Relaxed structures from a DFT study of the aqueous equilibrium [CoF3(H2O)3]⁻ + F⁻ ⇌ [CoF4(H2O)2]²⁻ + H2O

They can include metastable forms and fragments. Learned potentials proposed many of the starting structures.

A dissolved species (1 Co and 4 F atoms, charge -2, quartet), relaxed in B3LYP-D4 in a continuum of water:
5
pbc="F F F"
Co 0 0.001 0.001
F 0.04 1.648 -1.038
F -0.229 -1.519 -1.194
F 1.676 -0.196 0.975
F -1.488 0.065 1.256

A dissolved species with 12 outer waters (1 Co, 4 F, 24 H and 12 O atoms, charge -2, quartet), relaxed in B3LYP-D4 in a continuum of water:
41
pbc="F F F"
Co -0.111 -0.696 0.936
F -0.077 0.552 -0.592
F -0.437 -2.449 0.135
F 1.577 -0.639 1.894
F -1.549 -0.217 2.131
O -2.645 -2.25 -1.429
H -1.845 -2.371 -0.871
H -2.69 -1.281 -1.563
O -2.272 3.748 1.333
H -2.725 4.357 0.731
H -2.727 2.876 1.203
O 2.585 -3.15 2.2
H 2.401 -3.484 1.299
H 2.23 -2.235 2.172
O -2.538 0.585 -1.572
H -2.633 1.129 -2.368
H -1.585 0.64 -1.315
O 1.926 0.49 -2.389
H 1.155 0.479 -1.78
H 2.534 1.144 -1.975
O 3.443 -1.705 -1.575
H 2.85 -1.004 -1.937
H 2.844 -2.416 -1.251
O 1.797 -3.666 -0.478
H 0.904 -3.268 -0.309
H 1.635 -4.513 -0.92
O 0.299 3.078 0.402
H 0.171 2.179 0.034
H -0.592 3.341 0.722
O -5.941 0.627 1.733
H -6.293 1.429 2.145
H -5.02 0.867 1.465
O 3.897 -0.104 0.652
H 3.825 -0.736 -0.103
H 3.054 -0.24 1.145
O -3.375 1.265 0.984
H -3.208 1.08 0.031
H -2.711 0.695 1.456
O 3.608 2.144 -0.869
H 4.476 2.34 -1.251
H 3.765 1.377 -0.258

A dissolved species with 12 outer waters (1 Co, 4 F, 24 H and 12 O atoms, charge -2, quartet), relaxed in B3LYP-D4 in a continuum of water:
41
pbc="F F F"
Co -1.191 -0.677 -0.076
F -0.977 0.677 -1.49
F -0.74 -2.415 -0.839
F -0.009 -0.244 1.405
F -3.012 -0.766 0.56
O 3.135 -1.064 -1.218
H 2.556 -0.459 -1.739
H 2.631 -1.909 -1.133
O 2.605 0.22 1.137
H 2.844 -0.275 0.311
H 1.634 0.069 1.235
O -2.823 -3.936 -1.532
H -2.457 -4.732 -1.942
H -2.035 -3.395 -1.288
O 1.702 -3.389 -0.818
H 0.766 -3.064 -0.836
H 1.765 -4.021 -1.549
O -0.394 3.08 -0.275
H -0.628 2.235 -0.713
H -0.973 3.11 0.522
O -2.166 3.009 1.859
H -2.526 3.874 2.107
H -2.903 2.55 1.374
O 1.583 0.913 -2.421
H 0.647 0.779 -2.157
H 1.91 1.579 -1.774
O 0.706 -2.376 2.942
H 1.66 -2.182 3.062
H 0.389 -1.627 2.393
O 2.322 2.636 -0.298
H 1.37 2.86 -0.169
H 2.476 1.862 0.29
O -4.052 1.655 0.442
H -3.722 0.725 0.534
H -3.848 1.873 -0.495
O -3.217 1.967 -2.224
H -2.949 2.869 -2.457
H -2.373 1.497 -2.031
O 3.433 -1.565 3.05
H 3.647 -1.086 3.864
H 3.212 -0.861 2.388

A dissolved species with 12 outer waters (1 Co, 4 F, 28 H and 14 O atoms, charge -2, quartet), relaxed in B3LYP-D4 in a continuum of water:
47
pbc="F F F"
Co 0.051 -0.077 0.382
F -0.67 1.582 -0.594
F -1.484 -1.251 -0.347
F 1.675 1.013 1.095
F -0.997 0.39 2.112
O 1.341 -0.639 -1.254
H 1.981 0.05 -1.516
H 1.023 -1.103 -2.067
O 0.796 -1.937 1.326
H 0.371 -2.209 2.18
H 0.598 -2.653 0.685
O -1.991 1.655 -2.882
H -1.537 1.628 -2
H -1.32 2.053 -3.479
O 0.998 3.27 -1.731
H 1.861 2.83 -1.573
H 0.357 2.673 -1.262
O -0.278 -3.536 -0.742
H -0.838 -2.724 -0.624
H 0.156 -3.378 -1.598
O 0.442 0.081 4.315
H -0.04 0.516 5.034
H -0.079 0.281 3.497
O -1.959 2.848 2.336
H -2.332 2.88 3.228
H -1.601 1.93 2.248
O -0.328 -2.547 3.753
H 0.006 -1.707 4.14
H -1.257 -2.324 3.515
O 3.063 1.576 -1.002
H 4.016 1.597 -0.833
H 2.623 1.404 -0.121
O -2.139 -1.09 -2.88
H -1.958 -1.161 -1.906
H -2.119 -0.114 -3.032
O 0.327 -2.088 -3.314
H -0.599 -1.721 -3.302
H 0.66 -1.943 -4.213
O 3.282 -0.804 2.148
H 2.649 -1.519 1.952
H 2.774 -0.025 1.811
O 0.161 2.837 -4.277
H 0.534 3.055 -3.381
H -0.045 3.694 -4.679
O -2.732 -1.471 2.816
H -3.293 -1.099 3.512
H -2.15 -0.722 2.525

A dissolved species with 12 outer waters (1 Co, 4 F, 28 H and 14 O atoms, charge -2, quartet), relaxed in B3LYP-D4 in a continuum of water:
47
pbc="F F F"
Co -0.281 -0.177 0.434
F 0.467 1.466 -0.501
F -1.576 -0.689 -1.094
F 1.089 -0.012 1.985
F -1.74 0.894 1.412
O 1.21 -1.475 -0.604
H 1.766 -1.88 0.104
H 0.682 -2.211 -1.006
O -1.005 -1.996 1.466
H -1.406 -1.685 2.316
H -0.257 -2.557 1.722
O 0.51 5.782 -0.184
H 0.707 4.928 0.281
H 0.912 5.681 -1.06
O -0.109 -2.36 -4.43
H -0.403 -1.44 -4.193
H 0.847 -2.289 -4.571
O -0.865 2.778 3.029
H -1.245 2.118 2.392
H -0.419 2.203 3.684
O 1.25 1.551 -2.992
H 0.968 1.576 -2.039
H 1.893 0.808 -3.014
O 1.06 3.444 1.122
H 0.424 3.295 1.86
H 0.866 2.697 0.497
O 0.276 0.55 4.374
H 0.659 0.308 3.484
H 0.976 0.39 5.023
O 2.605 -2.094 1.673
H 2.239 -2.834 2.18
H 2.061 -1.302 1.936
O -1.013 0.068 -3.593
H -0.219 0.644 -3.475
H -1.261 -0.177 -2.668
O -0.633 -3.103 -1.784
H -1.152 -2.299 -1.551
H -0.425 -2.975 -2.738
O -2.155 -0.615 3.525
H -1.378 -0.331 4.052
H -2.141 0.024 2.766
O -4.089 -0.984 -0.317
H -4.43 -1.718 -0.847
H -3.15 -0.878 -0.61
O 2.866 -0.721 -2.698
H 2.295 -1.024 -1.951
H 2.725 -1.376 -3.398
